Relaxed point defects in Ag2CdSnSeS3 (Cm)

Each is one defect in a periodic cell, named by the atoms that it adds and removes. Nearby atoms may have rearranged, and its site needn't be the most stable one. Unless it was free, the lattice is the bulk crystal's, which may come from another functional.

Ag in place of one S atom (Ag13Cd6S17Se6Sn6, charge -3), loosely relaxed in r2SCAN+rVV10:
48
Lattice="8.1808 -4.0459 -5.9978 -8.2478 4.0459 -6.0034 8.2143 8.0919 0.0028" pbc="T T T"
Ag 2.25 2.343 -11.302
S 6.071 6.245 -10.451
Cd 1.892 0.255 -9.609
Sn 2.094 3.997 -9.16
Cd 6.02 4.152 -8.974
Sn 6.069 8.184 -8.978
Sn 6.141 0.242 -8.686
S 3.767 0.006 -7.82
Se -4.242 3.909 -7.653
S 0.048 4.23 -7.663
Se -0.075 0.154 -7.556
S 8.166 3.895 -7.552
Se 12.216 4.011 -7.572
Se -0.131 8.059 -7.561
S 4.12 8.274 -7.536
Se 3.973 4.304 -7.345
Se 8.784 -0.554 -6.917
Ag -3.515 6.14 -6.643
Ag 4.122 1.901 -6.252
Ag 8.287 6.005 -6.194
Ag 4.091 -1.778 -6.132
Ag 8.329 1.845 -6.057
Ag -0.079 2.373 -5.975
Ag -0.109 10.217 -6.041
Ag 12.252 1.872 -5.928
Ag -0.428 5.92 -5.826
Ag 3.922 6.444 -5.796
Ag 4.014 10.06 -5.688
Ag 8.25 -3.099 -5.566
S 6.196 6.071 -4.694
S 6.097 -2.111 -4.583
S 2.081 1.997 -4.635
S 6.142 2.125 -4.646
S 10.246 6.217 -4.602
S -2.095 2.376 -4.477
S 1.802 6.028 -4.51
S -2.493 6.186 -4.458
S 1.854 9.859 -4.465
S 10.288 2.156 -4.418
Sn 6.225 4.127 -3.257
Cd 6.052 8.26 -3.315
Sn 1.961 0.083 -3.182
Cd 6.267 0.03 -3.146
Cd 1.995 3.978 -3.005
Cd 10.313 4.21 -3.041
Sn 1.923 7.958 -3.012
S 8.157 7.971 -1.882
S 4.293 4.228 -1.824

Ag in place of one S atom (Ag13Cd6S17Se6Sn6, charge +2, atomic moments summing to 0.8 μB), relaxed in r2SCAN+rVV10:
48
Lattice="8.1808 -4.0459 -5.9978 -8.2478 4.0459 -6.0034 8.2143 8.0919 0.0028" pbc="T T T"
S 2.138 2.179 -10.674
S 6.112 6.209 -10.552
Cd 1.51 0.083 -9.514
Cd 6.141 4.044 -9.206
Sn 1.975 4.063 -9.133
Sn 5.957 8.113 -9.053
Sn 5.896 0.094 -8.932
Ag 3.811 -1.507 -8.599
S 0.018 4.032 -7.733
S 8.2 4.039 -7.671
Se 4.021 3.94 -7.625
Se 12.22 4.018 -7.638
Se 8.027 8.047 -7.569
S 4.041 8.116 -7.598
Se 8.007 0.03 -7.454
Se -4.222 4.042 -7.472
Se -0.195 8.162 -7.426
Ag 0.089 2.148 -6.127
Ag 0.04 5.89 -6.071
Ag 4.114 6.11 -6.078
Ag 8.246 -2.129 -5.961
Ag 12.351 1.792 -5.967
Ag 8.299 2.17 -5.983
Ag 8.156 5.89 -5.996
Ag -3.88 6.274 -6.04
Ag -3.836 1.901 -5.921
Ag 0.054 10.366 -5.881
Ag 12.233 5.841 -5.788
Ag 4.077 2.324 -5.644
S -1.941 5.96 -4.554
S 2.05 6.037 -4.598
S 6.109 5.983 -4.564
S 2.16 9.929 -4.55
S 6.156 -2.096 -4.546
S 1.962 1.892 -4.522
S 10.305 2.005 -4.517
S 6.236 2.143 -4.506
S -1.831 2.197 -4.519
S 10.159 6.16 -4.52
Cd 6.284 8.123 -3.202
Cd 6.096 0.016 -3.103
Cd 1.89 3.989 -3.052
Sn 1.925 7.927 -3.111
Sn 2.023 -0.024 -3.018
Sn 6.096 4.091 -3.039
Cd 10.155 4.073 -3.02
S 4.077 4.073 -1.702
S 0.059 0.013 -1.615

Ag in place of one S atom (Ag13Cd6S17Se6Sn6, charge -2, atomic moments summing to 0.6 μB), loosely relaxed in r2SCAN+rVV10:
48
Lattice="8.1808 -4.0459 -5.9978 -8.2478 4.0459 -6.0034 8.2143 8.0919 0.0028" pbc="T T T"
Ag 2.259 2.44 -11.25
S 6.073 6.24 -10.482
Cd 1.925 0.307 -9.514
Sn 2.047 3.94 -9.012
Sn 10.089 3.986 -9.002
Cd 6.011 4.146 -8.995
Sn 6.054 8.168 -9
Sn 6.21 0.239 -8.767
S 3.866 0.012 -7.833
Se -0.058 0.159 -7.61
Se -4.263 3.887 -7.636
S 8.153 3.888 -7.555
S 0.016 4.229 -7.573
Se -0.103 8.112 -7.567
S 4.115 8.22 -7.563
Se 12.182 3.971 -7.549
Se 3.986 4.295 -7.32
Se 8.826 -0.58 -6.943
Ag -3.559 6.146 -6.69
Ag 4.117 -1.812 -6.163
Ag 4.149 1.888 -6.241
Ag 8.272 6.011 -6.207
Ag 8.287 1.81 -6.05
Ag -0.073 10.289 -6.017
Ag 12.214 1.798 -5.889
Ag -0.057 2.319 -5.941
Ag -0.485 6.039 -5.836
Ag 3.881 6.446 -5.76
Ag 8.189 -2.978 -5.671
Ag 4.051 9.999 -5.735
S 6.188 6.082 -4.716
S 6.106 -2.087 -4.555
S 2.107 1.983 -4.646
S 6.152 2.123 -4.622
S 10.261 6.188 -4.636
S -2.087 2.325 -4.479
S 1.753 6.1 -4.491
S -2.571 6.185 -4.48
S 1.896 9.948 -4.468
S 10.255 2.022 -4.374
Sn 6.251 4.147 -3.263
Cd 6.026 8.23 -3.282
Sn 1.98 0.052 -3.209
Cd 6.264 0.05 -3.104
Cd 2.029 3.992 -3.052
Cd 10.318 4.157 -3.093
S 4.304 4.25 -1.852
S 8.177 7.951 -1.89

Ag in place of one Se atom (Ag13Cd6S18Se5Sn6, charge +1), relaxed in r2SCAN+rVV10:
48
Lattice="8.1808 -4.0459 -5.9978 -8.2478 4.0459 -6.0034 8.2143 8.0919 0.0028" pbc="T T T"
S 1.968 2.126 -10.577
S 6.024 6.213 -10.539
Cd 2.171 0.008 -9.256
Cd 6.015 4.088 -9.168
Sn 1.956 4.044 -9.077
Sn 6.292 8.079 -8.964
S 4.116 -0.013 -7.66
S -0.056 3.936 -7.722
S 8.166 4.154 -7.742
S 4.174 8.115 -7.714
Se 8.096 -0.007 -7.528
Se 12.16 4.011 -7.533
Se -4.276 4.071 -7.523
Se 3.942 4.051 -7.511
Se -0.102 8.111 -7.547
Ag 0.103 -0.007 -7.17
Ag 8.21 2.253 -6.103
Ag -0.036 5.863 -6.108
Ag 8.136 -2.205 -5.97
Ag 4.146 -1.918 -6.029
Ag 12.235 1.828 -5.994
Ag 4.206 1.874 -6.01
Ag -4.095 6.246 -5.98
Ag 4.028 6.292 -6.039
Ag 4.063 9.946 -6.039
Ag -0.11 10.29 -5.968
Ag 0.027 2.468 -5.769
Ag 8.223 5.608 -5.776
S 2.089 1.897 -4.596
S -2.121 2.104 -4.561
S -2.05 5.983 -4.559
S 6.076 5.974 -4.573
S 1.975 6.166 -4.577
S 10.275 6.2 -4.587
S 1.988 10.029 -4.583
S 6.109 -2.165 -4.514
S 10.187 1.926 -4.546
S 6.203 2.107 -4.548
Cd 6.054 -0.032 -3.157
Sn 1.967 0.005 -3.06
Sn 6.121 4.035 -3.078
Cd 10.299 4.049 -3.119
Sn -2.084 4.058 -3.088
Cd 2.03 4.051 -3.142
Sn 1.995 8.094 -3.106
Cd 6.11 8.075 -3.107
S -0.002 0 -1.677
S 4.139 4.032 -1.694

Ag in place of one Se atom (Ag13Cd6S18Se5Sn6, charge -1), relaxed in r2SCAN+rVV10:
48
Lattice="8.1808 -4.0459 -5.9978 -8.2478 4.0459 -6.0034 8.2143 8.0919 0.0028" pbc="T T T"
S 6.111 6.156 -10.604
S 1.812 2.097 -10.538
Sn 1.955 4.063 -9.133
Cd 6.072 4.062 -9.143
Sn 6.309 8.069 -9.106
Cd 1.604 0.063 -8.958
S 4.195 8.173 -7.793
S -0.011 4.024 -7.695
S 8.223 4.28 -7.689
Se 7.774 0.1 -7.63
S 3.699 0.181 -7.578
Se 12.276 4.075 -7.572
Se 3.936 4.158 -7.54
Se -0.113 8.037 -7.537
Se -4.252 3.975 -7.405
Ag 7.847 8.237 -6.947
Ag 8.11 2.262 -6.164
Ag 8.061 -2.024 -6.141
Ag 4.084 -1.77 -6.131
Ag 3.882 6.42 -6.074
Ag 12.275 1.918 -5.975
Ag 4.284 1.994 -6.025
Ag -0.135 5.825 -5.907
Ag -4.229 6.181 -5.893
Ag 0.074 10.175 -5.937
Ag 0.48 2.657 -5.75
Ag 4.296 9.902 -5.795
Ag 8.164 5.661 -5.63
S -1.557 1.292 -5.148
S 6.042 -2.146 -4.595
S 10.161 1.949 -4.607
S 5.93 5.754 -4.557
S 6.218 1.997 -4.464
S -2.177 6.019 -4.493
S 1.966 6.206 -4.477
S 10.266 6.231 -4.525
S 2.127 10.138 -4.502
S 2.325 2.023 -4.309
Sn -2.549 3.757 -3.318
Cd 6.227 7.908 -3.184
Cd 6.048 -0.138 -3.071
Cd 10.291 4.042 -3.12
Sn 2.042 8.182 -3.071
Sn 2 0.021 -2.972
Sn 6.037 3.911 -2.988
Cd 1.856 4.142 -2.899
S 4.08 4.028 -1.577
S 8.236 8.05 -1.59

Ag in place of one Se atom (Ag13Cd6S18Se5Sn6, charge -2, atomic moments summing to 0.6 μB), relaxed in r2SCAN+rVV10:
48
Lattice="8.1808 -4.0459 -5.9978 -8.2478 4.0459 -6.0034 8.2143 8.0919 0.0028" pbc="T T T"
S 6.061 6.21 -10.617
S 1.863 2.031 -10.481
Cd 6.055 4.126 -9.18
Sn 1.95 4.023 -9.131
Sn 6.179 8.091 -8.998
Cd 1.666 0.005 -8.735
S 3.97 8.169 -7.782
S -0.012 4.035 -7.683
S 8.205 4.251 -7.701
Se 7.831 0.059 -7.601
S 3.944 0.206 -7.63
Se 12.263 4.07 -7.583
Se 3.935 4.163 -7.544
Se -0.171 8.089 -7.509
Se -4.247 3.995 -7.407
Ag 7.895 8.207 -6.95
Ag 4.12 -1.748 -6.173
Ag 8.085 2.251 -6.18
Ag 8.098 -2.051 -6.057
Ag 3.938 6.409 -6.052
Ag 12.248 1.914 -5.985
Ag 4.312 2.007 -6.026
Ag -0.109 5.849 -5.924
Ag -4.216 6.194 -5.877
Ag 0.053 10.234 -5.894
Ag 0.444 2.596 -5.758
Ag 4.228 9.88 -5.83
Ag 8.219 5.689 -5.67
S -1.633 1.243 -5.227
S 6.026 -2.139 -4.592
S 10.127 1.904 -4.618
S 5.976 5.769 -4.562
S -2.139 6.069 -4.503
S 1.978 6.198 -4.483
S 10.318 6.214 -4.531
S 2.122 10.155 -4.481
S 6.227 2.009 -4.442
S 2.327 2.011 -4.341
Sn -2.428 3.769 -3.373
Cd 10.155 4.012 -3.16
Cd 6.222 7.952 -3.198
Cd 6.057 -0.147 -3.076
Sn 2.026 8.185 -3.087
Sn 2.015 0.009 -2.994
Sn 6.017 3.93 -2.99
Cd 1.857 4.128 -2.931
S 4.056 4.023 -1.592
S 8.245 8.068 -1.614

Cd in place of one S atom (Ag12Cd7S17Se6Sn6, charge +2), relaxed in r2SCAN+rVV10:
48
Lattice="8.1808 -4.0459 -5.9978 -8.2478 4.0459 -6.0034 8.2143 8.0919 0.0028" pbc="T T T"
S 2.119 2.247 -10.751
S 6.17 6.204 -10.52
Cd 1.227 0.209 -9.715
Cd 6.109 4.01 -9.219
Sn 1.983 4.084 -9.148
Sn 5.969 0.068 -9.045
Sn 5.945 8.08 -8.996
Cd 3.75 -1.374 -8.349
S 0.023 4.086 -7.768
S 8.181 4 -7.69
Se 4.009 3.798 -7.634
Se 12.231 4.081 -7.633
Se 8.052 8.04 -7.558
S 4.014 8.065 -7.579
Se 7.985 0.026 -7.472
Se -4.224 4.008 -7.499
Se -0.178 8.176 -7.372
Ag 0.085 2.189 -6.209
Ag 4.131 5.978 -6.171
Ag -3.899 6.246 -6.12
Ag 8.197 -2.16 -6.008
Ag 8.376 2.154 -5.993
Ag 8.076 5.848 -6.035
Ag 0.12 5.887 -6.05
Ag 12.415 1.81 -5.946
Ag 4.338 9.96 -5.948
Ag 0.126 10.384 -5.853
Ag 12.203 5.718 -5.584
Ag 4.122 2.32 -5.498
S -1.846 2.168 -4.573
S -1.953 5.952 -4.612
S 6.077 5.977 -4.556
S 2.122 6.053 -4.578
S 6.174 -2.13 -4.495
S 1.94 1.906 -4.535
S 10.363 2.04 -4.508
S 6.321 2.179 -4.486
S 10.074 6.173 -4.527
S 2.217 10.016 -4.426
Cd 6.309 8.117 -3.247
Cd 6.1 0.043 -3.118
Sn 1.915 7.922 -3.106
Sn 2.021 0.002 -3.039
Cd 1.903 3.988 -3.047
Sn 6.123 4.109 -3.008
Cd 10.128 4.092 -3.01
S 4.091 4.122 -1.698
S 0.054 -0.014 -1.632

Cd in place of one S atom (Ag12Cd7S17Se6Sn6, charge -2), loosely relaxed in r2SCAN+rVV10:
48
Lattice="8.1808 -4.0459 -5.9978 -8.2478 4.0459 -6.0034 8.2143 8.0919 0.0028" pbc="T T T"
Cd 1.981 1.946 -11.255
S 6.114 6.254 -10.446
Cd 2.104 0.06 -9.388
Sn 1.99 4.028 -9.192
Cd 5.999 4.158 -8.98
Sn 6.136 8.158 -8.947
Sn 6.324 0.247 -8.776
S 4.025 -0.018 -7.712
Se 0.026 0.148 -7.565
Se -4.28 3.904 -7.617
S 8.147 3.919 -7.567
Se 12.211 4.002 -7.599
S 0.023 4.293 -7.614
Se -0.072 8.092 -7.547
S 4.187 8.21 -7.519
Se 3.903 4.285 -7.414
Se 8.921 -0.435 -6.855
Ag -3.64 6.158 -6.591
Ag 7.556 -2.647 -6.276
Ag 4.113 1.957 -6.232
Ag 8.263 5.998 -6.169
Ag 4.12 -1.88 -6.093
Ag -0.068 2.386 -6.011
Ag -0.076 10.251 -5.974
Ag 12.317 1.908 -5.927
Ag 8.301 1.973 -5.936
Ag -0.464 6 -5.816
Ag 3.864 6.36 -5.798
Ag 4.063 10.014 -5.72
S 6.153 6.038 -4.724
S 2.07 1.994 -4.641
S 6.116 2.151 -4.62
S 10.255 6.185 -4.612
S 6.068 -2.061 -4.451
S -2.06 2.338 -4.491
S 1.767 6.036 -4.489
S 1.911 9.861 -4.484
S 10.336 2.174 -4.442
S -2.517 6.185 -4.449
Cd 6.039 8.216 -3.353
Sn 1.99 0.057 -3.216
Sn 6.271 4.145 -3.224
Cd 6.236 0.122 -3.066
Cd 2.097 3.964 -3.034
Cd 10.374 4.197 -3.015
Sn 1.909 7.964 -3.009
S 8.167 7.821 -1.934
S 4.331 4.24 -1.793

Cd in place of one S atom (Ag12Cd7S17Se6Sn6, charge -1, atomic moments summing to 0.6 μB), loosely relaxed in r2SCAN+rVV10:
48
Lattice="8.1808 -4.0459 -5.9978 -8.2478 4.0459 -6.0034 8.2143 8.0919 0.0028" pbc="T T T"
Cd 2.021 2.085 -11.18
S 6.102 6.243 -10.468
Cd 2.127 0.01 -9.289
Sn 1.978 4.023 -9.049
Sn 10.078 3.954 -8.995
Cd 5.992 4.152 -8.987
Sn 6.135 8.143 -8.972
Sn 6.375 0.257 -8.847
S 4.111 0.001 -7.736
Se 0.029 0.14 -7.587
Se -4.324 3.905 -7.6
S 8.136 3.891 -7.563
Se 12.186 3.992 -7.583
S -0.005 4.288 -7.57
Se -0.054 8.108 -7.569
S 4.193 8.207 -7.544
Se 3.919 4.286 -7.372
Se 8.967 -0.478 -6.872
Ag -3.682 6.158 -6.613
Ag 7.551 -2.653 -6.281
Ag 4.1 1.944 -6.214
Ag 8.272 5.987 -6.171
Ag 4.178 -1.861 -6.114
Ag -0.061 2.346 -6.006
Ag -0.081 10.272 -5.99
Ag 8.266 1.907 -5.944
Ag 12.275 1.867 -5.907
Ag -0.491 6.084 -5.809
Ag 3.846 6.415 -5.783
Ag 4.097 9.994 -5.747
S 6.154 6.045 -4.752
S 2.067 1.993 -4.647
S 6.107 2.142 -4.608
S 10.288 6.178 -4.647
S -2.051 2.325 -4.495
S 1.746 6.076 -4.478
S -2.577 6.185 -4.469
S 1.921 9.887 -4.513
S 6.098 -2.047 -4.442
S 10.302 2.071 -4.402
Cd 5.999 8.205 -3.357
Sn 1.968 0.048 -3.24
Sn 6.291 4.156 -3.244
Cd 2.136 3.984 -3.062
Cd 10.385 4.181 -3.057
Cd 6.208 0.13 -3.039
S 8.147 7.818 -1.949
S 4.358 4.264 -1.813

Cd in place of one Se atom (Ag12Cd7S18Se5Sn6, charge +2), relaxed in r2SCAN+rVV10:
48
Lattice="8.1808 -4.0459 -5.9978 -8.2478 4.0459 -6.0034 8.2143 8.0919 0.0028" pbc="T T T"
S 1.956 2.135 -10.594
S 5.97 6.176 -10.579
Cd 2.386 0.016 -9.364
Cd 6.005 4.061 -9.151
Sn 1.961 4.043 -9.073
Sn 6.083 8.076 -9.08
S -0.059 3.903 -7.726
S 8.161 4.184 -7.74
S 4.114 8.108 -7.667
S 4.182 0.028 -7.646
Se 8.137 -0.002 -7.502
Se 12.163 4.006 -7.538
Se -4.269 4.064 -7.509
Se 3.938 4.06 -7.501
Se -0.125 8.111 -7.511
Cd 0.112 -0.005 -7.214
Ag 4.087 -1.907 -6.082
Ag 8.232 2.279 -6.106
Ag -0.031 5.834 -6.124
Ag 8.112 -2.207 -5.952
Ag 12.176 1.803 -6.041
Ag 4.227 1.908 -5.98
Ag -4.081 6.222 -5.956
Ag 4.023 6.277 -5.996
Ag 4.068 9.959 -6.008
Ag -0.132 10.303 -5.952
Ag 0.053 2.449 -5.764
Ag 8.253 5.619 -5.761
S 2.11 1.895 -4.587
S -2.102 2.107 -4.556
S -2.027 5.981 -4.561
S 6.092 5.972 -4.572
S 1.96 6.168 -4.574
S 10.293 6.191 -4.556
S 1.97 10.032 -4.589
S 6.055 -2.137 -4.55
S 10.192 1.934 -4.535
S 6.235 2.108 -4.549
Cd 6.046 -0.011 -3.146
Sn 6.125 4.03 -3.076
Cd 10.234 4.042 -3.096
Sn -2.019 4.064 -3.081
Cd 2.05 4.057 -3.137
Sn 1.993 8.094 -3.104
Cd 6.118 8.073 -3.105
Sn 1.968 0.011 -3.037
S -0.005 0.006 -1.667
S 4.148 3.994 -1.69

Cd in place of one Se atom (Ag12Cd7S18Se5Sn6, charge -2), relaxed in r2SCAN+rVV10:
48
Lattice="8.1808 -4.0459 -5.9978 -8.2478 4.0459 -6.0034 8.2143 8.0919 0.0028" pbc="T T T"
S 5.991 6.106 -10.712
S 1.855 2.148 -10.614
Cd 1.173 -0.012 -9.266
Sn 6.521 8.102 -9.342
Cd 6.038 4.06 -9.225
Sn 1.945 4.002 -9.084
Cd 2.189 8.057 -9.017
Sn 5.758 0.09 -8.458
S 4.44 8.139 -7.866
S 8.214 4.211 -7.781
S 3.018 0.014 -7.663
Se 8.411 0.201 -7.65
S -0.063 3.874 -7.692
Se 12.133 4.034 -7.551
Se -4.209 4.001 -7.492
Se 3.957 4.078 -7.514
Se 0.007 7.85 -7.519
Cd 7.168 8.289 -6.284
Ag 8.074 -1.904 -6.219
Ag 3.993 -1.697 -6.179
Ag 4.109 1.722 -6.183
Ag 12.143 1.791 -6.126
Ag 8.204 2.263 -6.065
Ag 4.31 6.388 -6.093
Ag -0.057 10.058 -6.066
Ag 8.419 5.859 -5.977
Ag 4.288 9.822 -6.003
Ag -0.064 5.673 -5.828
Ag -4.112 6.032 -5.745
Ag 0.038 2.645 -5.512
S 6.017 -2.051 -4.768
S 2.172 6.188 -4.668
S 2.064 10.023 -4.684
S 6.119 2.056 -4.64
S 2.167 1.945 -4.468
S 10.218 1.94 -4.496
S 6.247 5.901 -4.471
S -2.072 5.889 -4.373
S 10.298 6.147 -4.396
S -2.141 2.244 -4.297
Cd 6.069 -0.067 -3.205
Sn 2.014 8.129 -3.197
Cd 2.313 4.136 -3.106
Cd 6.145 8.11 -3.071
Sn 1.99 0.029 -2.991
Sn 6.218 3.913 -3.048
S 4.32 3.825 -1.574
S 8.241 8.068 -1.575

Cd in place of one Se atom (Ag12Cd7S18Se5Sn6, charge +1, atomic moments summing to 0.7 μB), relaxed in r2SCAN+rVV10:
48
Lattice="8.1808 -4.0459 -5.9978 -8.2478 4.0459 -6.0034 8.2143 8.0919 0.0028" pbc="T T T"
S 1.958 2.116 -10.595
S 5.95 6.202 -10.586
Cd 2.31 0.019 -9.26
Cd 6 4.099 -9.184
Sn 1.945 4.027 -9.085
Sn 6.133 8.079 -8.997
S 4.238 0.018 -7.673
S -0.067 3.903 -7.728
S 8.148 4.189 -7.745
S 4.068 8.111 -7.666
Se 12.144 4.008 -7.551
Se 8.163 -0.012 -7.504
Se 3.933 4.049 -7.518
Se -4.259 4.076 -7.507
Se -0.135 8.12 -7.513
Cd 0.26 -0.023 -7.22
Ag 4.073 -1.897 -6.096
Ag 8.2 2.279 -6.122
Ag -0.033 5.838 -6.134
Ag 12.162 1.815 -6.029
Ag 4.215 1.887 -6.008
Ag 4.016 6.267 -6.015
Ag 4.07 9.967 -6.016
Ag 8.09 -2.214 -5.946
Ag -4.078 6.231 -5.947
Ag -0.144 10.309 -5.947
Ag 0.075 2.436 -5.766
Ag 8.254 5.619 -5.75
S 6.03 -2.154 -4.555
S 2.134 1.909 -4.555
S -2.088 2.099 -4.571
S -2.017 5.986 -4.558
S 6.082 5.975 -4.577
S 1.954 6.174 -4.574
S 1.976 10.055 -4.59
S 10.156 1.92 -4.538
S 6.215 2.109 -4.545
S 10.304 6.173 -4.53
Cd 6.044 -0.041 -3.173
Sn 6.121 4.035 -3.078
Cd 10.237 4.022 -3.089
Sn -1.985 4.056 -3.095
Cd 2.066 4.069 -3.134
Sn 1.975 8.115 -3.12
Cd 6.113 8.076 -3.107
Sn 1.981 0.003 -3.037
S -0.002 0.005 -1.671
S 4.151 4.005 -1.685

Cd in place of one Ag atom (Ag11Cd7S18Se6Sn6, charge +1), relaxed in r2SCAN+rVV10:
48
Lattice="8.1808 -4.0459 -5.9978 -8.2478 4.0459 -6.0034 8.2143 8.0919 0.0028" pbc="T T T"
S 1.996 2.097 -10.55
S 6.12 6.151 -10.561
Cd 1.989 -0.047 -9.088
Cd 6.088 4.04 -9.113
Sn 1.952 4.076 -9.074
Sn 6.096 8.053 -9.07
S 4.105 0.015 -7.664
S -0.011 4.043 -7.678
S 8.204 4.044 -7.681
S 4.121 8.098 -7.695
Se 8.094 0.087 -7.544
Se -4.24 4.02 -7.511
Se 3.959 4.043 -7.536
Se 12.171 4.05 -7.498
Se -0.121 8.067 -7.529
Se 8.087 8.093 -7.511
Cd 8.196 -2.086 -6.058
Ag 4.076 -1.852 -5.998
Ag 4.083 1.881 -5.989
Ag 12.328 1.861 -6
Ag -0.005 2.189 -6.004
Ag 0.007 5.896 -5.987
Ag 8.202 5.896 -5.998
Ag -4.089 6.205 -6.001
Ag 4.113 6.236 -6.013
Ag 4.126 9.925 -5.984
Ag 0.014 10.217 -5.986
Ag 8.21 2.254 -5.938
S 6.142 -2.111 -4.55
S 10.265 1.934 -4.557
S 6.123 2.123 -4.55
S 2.05 6.161 -4.554
S 2.057 10.013 -4.551
S 2.02 1.937 -4.542
S -2.052 2.091 -4.539
S -2.064 5.964 -4.545
S 6.144 5.979 -4.544
S 10.237 6.171 -4.539
Sn 2.028 0.008 -3.085
Cd 6.124 0.04 -3.095
Sn -2.139 4.028 -3.098
Cd 10.243 4.049 -3.112
Cd 2.087 4.055 -3.131
Sn 6.117 4.051 -3.073
Sn 1.998 8.084 -3.076
Cd 6.083 8.073 -3.103
S 0.03 -0.018 -1.651
S 4.156 4.034 -1.658

Sn in place of one S atom (Ag12Cd6S17Se6Sn7, charge -2), loosely relaxed in r2SCAN+rVV10:
48
Lattice="8.1808 -4.0459 -5.9978 -8.2478 4.0459 -6.0034 8.2143 8.0919 0.0028" pbc="T T T"
Sn 2.375 2.25 -11.284
S 6.029 6.18 -10.427
Cd 1.619 0.137 -9.451
Sn 1.98 4.044 -9.143
Cd 6.013 4.046 -8.993
Sn 5.93 8.131 -8.97
Sn 6.13 0.038 -8.624
S 3.681 0.111 -7.913
S -0.035 4.127 -7.694
S 8.194 3.911 -7.582
Se -4.205 3.96 -7.634
Se 12.206 4.053 -7.583
Se -0.146 8.085 -7.56
Se -0.246 0.113 -7.485
S 4.022 8.217 -7.505
Se 3.904 4.196 -7.419
Se 8.717 -0.552 -6.801
Ag -3.313 6.189 -6.389
Ag 4.014 -1.691 -6.241
Ag 4.06 1.838 -6.155
Ag 8.361 5.95 -6.174
Ag 8.356 1.931 -6.043
Ag 12.267 1.907 -5.991
Ag -0.089 5.909 -5.962
Ag -0.209 10.277 -6.044
Ag -0.056 2.345 -5.915
Ag 4.047 6.328 -5.843
Ag 3.992 10.097 -5.752
Ag 8.176 -3.017 -5.499
S 6.143 2.095 -4.688
S 6.263 6.019 -4.695
S 5.971 -2.178 -4.595
S 10.284 6.217 -4.585
S 2.047 2.005 -4.548
S -2.124 2.287 -4.489
S 1.828 9.861 -4.539
S 10.304 2.135 -4.425
S -1.987 5.997 -4.351
S 1.981 5.997 -4.436
Sn 6.216 4.073 -3.265
Cd 6.067 8.177 -3.306
Cd 6.198 -0.008 -3.217
Sn 1.989 0.051 -3.129
Cd 10.259 4.202 -3.041
Sn 1.94 7.986 -3.045
Cd 2.038 3.958 -2.881
S 4.345 4.15 -1.773
S 8.171 8.02 -1.823

Sn in place of one S atom (Ag12Cd6S17Se6Sn7, charge -1, atomic moments summing to 0.7 μB), loosely relaxed in r2SCAN+rVV10:
48
Lattice="8.1808 -4.0459 -5.9978 -8.2478 4.0459 -6.0034 8.2143 8.0919 0.0028" pbc="T T T"
Sn 2.222 2.278 -11.24
S 6.063 6.19 -10.433
Cd 1.772 0.066 -9.448
Sn 2.022 4.14 -9.121
Cd 6.045 4.098 -8.958
Sn 5.993 8.131 -8.96
Sn 6.193 0.032 -8.692
S 3.81 0.029 -7.866
S 0.012 4.155 -7.68
Se -4.202 3.947 -7.635
S 8.2 3.923 -7.56
Se 12.209 4.043 -7.589
Se -0.123 8.027 -7.567
Se -0.125 0.145 -7.543
S 4.086 8.187 -7.494
Se 3.923 4.193 -7.402
Se 8.706 -0.525 -6.867
Ag -3.484 6.171 -6.406
Ag 4.042 -1.765 -6.156
Ag 4.069 1.829 -6.173
Ag 8.297 5.997 -6.168
Ag -0.211 10.21 -6.077
Ag 8.347 1.936 -6.004
Ag 12.3 1.905 -5.985
Ag -0.057 2.351 -5.923
Ag -0.282 5.894 -5.888
Ag 3.965 6.309 -5.806
Ag 3.999 10.08 -5.773
Ag 8.116 -3.108 -5.555
S 6.138 2.104 -4.685
S 6.213 6.023 -4.697
S 6.03 -2.157 -4.559
S 2.062 2.011 -4.572
S 10.259 6.216 -4.593
S 1.838 9.862 -4.566
S -2.116 2.28 -4.508
S 1.87 6.034 -4.457
S 10.331 2.178 -4.443
S -2.213 6.037 -4.348
Sn 6.234 4.079 -3.26
Cd 6.072 8.174 -3.299
Cd 6.235 0.027 -3.191
Sn 2.003 0.06 -3.154
Cd 10.307 4.227 -3.018
Sn 1.936 8.002 -3.034
Cd 2.069 3.983 -2.94
S 4.34 4.164 -1.775
S 8.19 7.982 -1.842

Sn in place of one Se atom (Ag12Cd6S18Se5Sn7, charge -2), loosely relaxed in r2SCAN+rVV10:
48
Lattice="8.1808 -4.0459 -5.9978 -8.2478 4.0459 -6.0034 8.2143 8.0919 0.0028" pbc="T T T"
S 2.05 2.122 -10.641
S 6.03 6.187 -10.632
Sn 1.98 4.03 -9.155
Cd 6.082 4.121 -9.186
Cd 1.757 -0.002 -9.122
Sn 6.029 0.018 -9.015
Sn 6.167 8.066 -8.99
S -0.005 3.955 -7.762
S 8.226 4.124 -7.761
S 3.995 8.038 -7.784
S 4.006 0.098 -7.738
Se 3.979 4.067 -7.57
Se 12.212 4.074 -7.615
Se 8.045 0.021 -7.454
Se -4.191 4.006 -7.514
Se -0.211 8.053 -7.475
Sn -0.064 0.02 -7.114
Ag 4.065 -1.792 -6.136
Ag 8.122 2.315 -6.052
Ag 0.054 5.776 -6.07
Ag 4.22 9.824 -6.085
Ag 4.134 1.89 -6.014
Ag 12.223 1.94 -6.039
Ag 4.149 6.283 -6.029
Ag 8.158 -2.185 -5.932
Ag 8.284 5.759 -5.872
Ag -3.975 6.129 -5.931
Ag -0.004 10.245 -5.939
Ag 0.106 2.355 -5.84
S 6.03 -2.173 -4.616
S 10.167 1.948 -4.593
S -2.039 2.183 -4.556
S 6.163 5.925 -4.567
S 2.066 6.117 -4.575
S 2.135 10.026 -4.649
S 6.134 2.108 -4.508
S -1.95 5.986 -4.513
S 10.339 6.148 -4.481
S 2.146 1.994 -4.436
Cd 6.114 -0.088 -3.2
Sn 2.02 8.113 -3.175
Cd 6.183 8.097 -3.205
Cd 10.113 4.01 -3.083
Sn 2.023 0.005 -3.035
Sn 5.994 4.046 -3.008
Cd 1.982 4.108 -3.004
S 0.027 -0.01 -1.669
S 4.051 3.988 -1.547
